Relaxed structures: P4/mmm TaRu(101) on P6/mmm TiB2(10-12)

4 cells of TaRu(101) on 3 of TiB2(10-12), with [010] along [10-1-1]; the film is strained by +1.1% and −0.1% in the plane and −0.5% along its normal. The learned potential PET-MAD placed the film on the substrate, for up to three pairs of terminations. DFT then relaxed up to 6 Å on each side of the interface, with the rest of the substrate held and the rest of the film rigid, and the same atoms of each slab alone.

The interface (48 B, 24 Ru, 24 Ta and 24 Ti atoms), relaxed in r2SCAN+rVV10:
120
Lattice="0 6.1514 0 -9.0793 0 0 0 0 38.4" pbc="T T F"
Ti -6.054 0.588 7.625
Ti -3.028 0.588 7.625
Ti -0.002 0.588 7.625
B -6.053 4.386 8.062
B -3.026 4.386 8.062
B 0 4.386 8.062
B -7.566 5.12 8.31
B -4.539 5.12 8.31
B -1.513 5.12 8.31
Ti -7.567 2.854 8.918
Ti -4.541 2.854 8.918
Ti -1.514 2.854 8.918
B -7.566 0.482 9.344
B -4.54 0.482 9.344
B -1.514 0.482 9.344
B -6.054 1.237 9.801
B -3.027 1.237 9.801
B -0.001 1.237 9.801
Ti -6.053 5.062 10.305
Ti -3.026 5.062 10.305
Ti 0 5.062 10.305
B -6.053 2.721 10.748
B -3.027 2.721 10.748
B 0 2.721 10.748
B -7.566 3.473 11.184
B -4.54 3.473 11.184
B -1.514 3.473 11.184
Ti -7.566 1.133 11.644
Ti -4.54 1.133 11.644
Ti -1.513 1.133 11.644
B -7.566 4.958 12.111
B -4.54 4.958 12.111
B -1.513 4.958 12.111
B -6.053 5.7 12.557
B -3.026 5.7 12.557
B 0 5.7 12.557
Ti -9.077 3.365 13.026
Ti -6.056 3.365 13.027
Ti -3.027 3.362 13.016
B -9.078 1.032 13.481
B -6.055 1.032 13.481
B -3.027 1.033 13.484
B -7.566 1.776 13.938
B -4.54 1.779 13.928
B -1.513 1.779 13.928
Ti -7.566 5.593 14.416
Ti -4.54 5.606 14.404
Ti -1.513 5.606 14.404
B -4.541 3.268 14.838
B -1.513 3.267 14.838
B -7.567 3.261 14.874
B -9.076 4.011 15.316
B -6.057 4.011 15.316
B -3.027 4.034 15.272
Ti -6.048 1.646 15.762
Ti -0.006 1.646 15.761
Ti -3.027 1.71 15.764
B -3.027 5.511 16.222
B -6.037 5.487 16.279
B -0.018 5.487 16.278
B -7.567 0.021 16.73
B -4.484 0.109 16.713
B -1.57 0.109 16.713
Ti -4.54 3.943 17.029
Ti -1.514 3.942 17.029
Ti -7.567 3.863 17.222
B -7.567 1.513 17.515
B -4.458 1.628 17.736
B -1.597 1.626 17.739
B -9.043 2.237 17.924
B -6.091 2.238 17.924
B -3.026 2.663 18.037
Ta -5.764 6.102 18.658
Ta -0.29 6.101 18.658
Ru -3.03 4.601 19.641
Ru -3.033 1.427 19.739
Ru -7.57 1.807 19.703
Ta -5.206 3.196 19.666
Ta -0.85 3.196 19.665
Ru -7.567 4.689 19.899
Ta -3.019 0.026 21.796
Ta -7.565 0.114 21.798
Ru -5.317 1.592 21.84
Ru -0.742 1.592 21.844
Ta -3.022 3.122 21.78
Ta -7.567 3.177 21.925
Ru -5.283 4.718 21.879
Ru -0.775 4.717 21.877
Ru -3.03 1.597 23.941
Ru -7.539 1.61 24.019
Ru -7.555 4.714 24.007
Ru -3.014 4.678 23.974
Ta -5.234 0.068 24.13
Ta -0.715 0.083 24.138
Ta -5.225 3.144 24.102
Ta -0.735 3.15 24.117
Ta -7.059 0.077 26.349
Ta -2.52 0.077 26.349
Ru -4.79 1.615 26.349
Ru -0.25 1.615 26.349
Ta -7.059 3.153 26.349
Ta -2.52 3.153 26.349
Ru -4.79 4.691 26.349
Ru -0.25 4.691 26.349
Ta -4.743 0.078 28.619
Ta -0.204 0.078 28.619
Ru -7.007 1.617 28.597
Ru -2.467 1.617 28.597
Ta -4.743 3.154 28.619
Ta -0.204 3.154 28.619
Ru -7.007 4.693 28.597
Ru -2.467 4.693 28.597
Ru -4.732 1.617 30.649
Ru -0.193 1.617 30.649
Ru -4.732 4.692 30.649
Ru -0.193 4.692 30.649
Ta -7.013 0.079 30.853
Ta -2.473 0.079 30.853
Ta -7.013 3.155 30.853
Ta -2.473 3.155 30.853

The strained slab of P4/mmm TaRu(101) alone (24 Ru and 24 Ta atoms), relaxed in r2SCAN+rVV10:
48
Lattice="0 6.1514 0 -9.0793 0 0 0 0 25.6" pbc="T T F"
Ta -5.826 0.049 7.131
Ta -1.287 0.049 7.131
Ta -5.826 3.125 7.131
Ta -1.287 3.125 7.131
Ru -8.091 1.587 7.346
Ru -3.552 1.587 7.346
Ru -8.091 4.662 7.346
Ru -3.552 4.662 7.346
Ta -8.106 0.049 9.391
Ta -3.566 0.049 9.391
Ru -5.843 1.587 9.361
Ru -1.303 1.587 9.361
Ta -8.106 3.124 9.391
Ta -3.566 3.124 9.391
Ru -5.843 4.662 9.361
Ru -1.303 4.662 9.361
Ru -8.067 1.587 11.525
Ru -3.528 1.587 11.525
Ru -8.067 4.662 11.525
Ru -3.528 4.662 11.525
Ta -5.773 0.049 11.718
Ta -1.234 0.049 11.718
Ta -5.773 3.124 11.718
Ta -1.234 3.124 11.718
Ta -7.518 0.049 13.915
Ta -2.978 0.049 13.915
Ru -5.248 1.587 13.915
Ru -0.709 1.587 13.915
Ta -7.518 3.124 13.915
Ta -2.978 3.124 13.915
Ru -5.248 4.662 13.915
Ru -0.709 4.662 13.915
Ta -5.202 0.05 16.185
Ta -0.662 0.05 16.185
Ru -7.465 1.589 16.164
Ru -2.926 1.589 16.164
Ta -5.202 3.125 16.185
Ta -0.662 3.125 16.185
Ru -7.465 4.664 16.164
Ru -2.926 4.664 16.164
Ru -5.191 1.588 18.215
Ru -0.651 1.588 18.215
Ru -5.191 4.664 18.215
Ru -0.651 4.664 18.215
Ta -7.471 0.051 18.42
Ta -2.932 0.051 18.42
Ta -7.471 3.126 18.42
Ta -2.932 3.126 18.42

The interface (48 B, 24 Ru, 24 Ta and 24 Ti atoms), relaxed in r2SCAN+rVV10:
120
Lattice="0 6.1514 0 -9.0793 0 0 0 0 38.4" pbc="T T F"
B -9.078 4.304 7.556
B -6.052 4.304 7.556
B -3.025 4.304 7.556
B -7.565 5.074 7.843
B -4.539 5.074 7.843
B -1.512 5.074 7.843
Ti -7.566 2.868 8.261
Ti -4.54 2.868 8.261
Ti -1.513 2.868 8.261
B -7.566 0.475 8.667
B -4.539 0.475 8.667
B -1.513 0.475 8.667
B -6.053 1.223 9.098
B -3.027 1.223 9.098
B 0 1.223 9.098
Ti -6.053 5.091 9.655
Ti -3.027 5.091 9.655
Ti 0 5.091 9.655
B -6.053 2.712 10.086
B -3.027 2.712 10.086
B 0 2.712 10.086
B -7.567 3.469 10.538
B -4.54 3.469 10.538
B -1.514 3.469 10.538
Ti -7.566 1.142 10.989
Ti -4.54 1.142 10.989
Ti -1.514 1.142 10.989
B -7.566 4.961 11.457
B -4.54 4.961 11.457
B -1.513 4.961 11.457
B -6.053 5.706 11.911
B -3.027 5.706 11.911
B -0.001 5.706 11.911
Ti -6.053 3.369 12.362
Ti -3.026 3.369 12.362
Ti 0 3.369 12.362
B -6.057 1.046 12.829
B -3.029 1.045 12.835
B -0.004 1.047 12.832
B -7.572 1.79 13.287
B -4.543 1.785 13.282
B -1.516 1.787 13.287
Ti -7.576 5.614 13.723
Ti -4.539 5.611 13.728
Ti -1.522 5.611 13.736
B -7.575 3.278 14.202
B -4.545 3.27 14.191
B -1.519 3.27 14.208
B -6.069 4.016 14.639
B -3.03 4.013 14.638
B -0.003 4.017 14.661
Ti -6.062 1.716 15.138
Ti -3.038 1.698 15.159
Ti -0.011 1.718 15.151
B -6.064 5.503 15.515
B -0.015 5.508 15.536
B -3.036 5.487 15.565
B -7.577 0.129 15.964
B -4.55 0.096 15.987
B -1.528 0.102 16.017
Ti -4.556 3.904 16.407
Ti -1.538 3.896 16.475
Ti -7.566 3.933 16.558
B -7.573 1.643 16.971
B -4.554 1.565 17.044
B -1.535 1.596 17.118
B -3.086 2.33 17.541
B -6.023 2.355 17.55
B -0.014 2.345 17.57
Ti -9.064 6.13 17.647
Ti -6.104 6.136 17.625
Ti -3.039 6.113 17.766
Ru -7.496 2.287 19.317
Ta -5.035 4.119 19.292
Ta -0.643 4.065 19.441
Ta -4.907 1.143 19.581
Ru -7.456 5.352 19.613
Ta -0.787 1.108 19.793
Ru -2.8 2.635 19.959
Ru -2.784 5.553 20.088
Ta -7.301 0.954 21.656
Ta -7.308 3.995 21.686
Ru -5.198 5.577 21.715
Ru -5.191 2.554 21.754
Ru -0.512 2.553 21.936
Ru -0.488 5.576 21.931
Ta -2.921 0.985 22.164
Ta -2.914 4.063 22.185
Ru -7.205 2.489 23.927
Ru -7.202 5.574 23.914
Ta -0.174 0.965 24.102
Ta -0.165 4.046 24.129
Ta -4.886 0.967 24.162
Ta -4.898 4.048 24.182
Ru -2.34 2.517 24.318
Ru -2.348 5.597 24.324
Ta -6.685 0.972 26.406
Ta -2.145 0.972 26.406
Ru -8.955 2.51 26.406
Ru -4.415 2.51 26.406
Ta -6.685 4.047 26.406
Ta -2.145 4.047 26.406
Ru -8.955 5.585 26.406
Ru -4.415 5.585 26.406
Ta -8.908 0.973 28.676
Ta -4.369 0.973 28.676
Ru -6.632 2.511 28.655
Ru -2.092 2.511 28.655
Ta -8.908 4.048 28.676
Ta -4.369 4.048 28.676
Ru -6.632 5.587 28.655
Ru -2.092 5.587 28.655
Ru -8.897 2.511 30.706
Ru -4.358 2.511 30.706
Ru -8.897 5.587 30.706
Ru -4.358 5.587 30.706
Ta -6.638 0.973 30.911
Ta -2.098 0.973 30.911
Ta -6.638 4.049 30.911
Ta -2.098 4.049 30.911
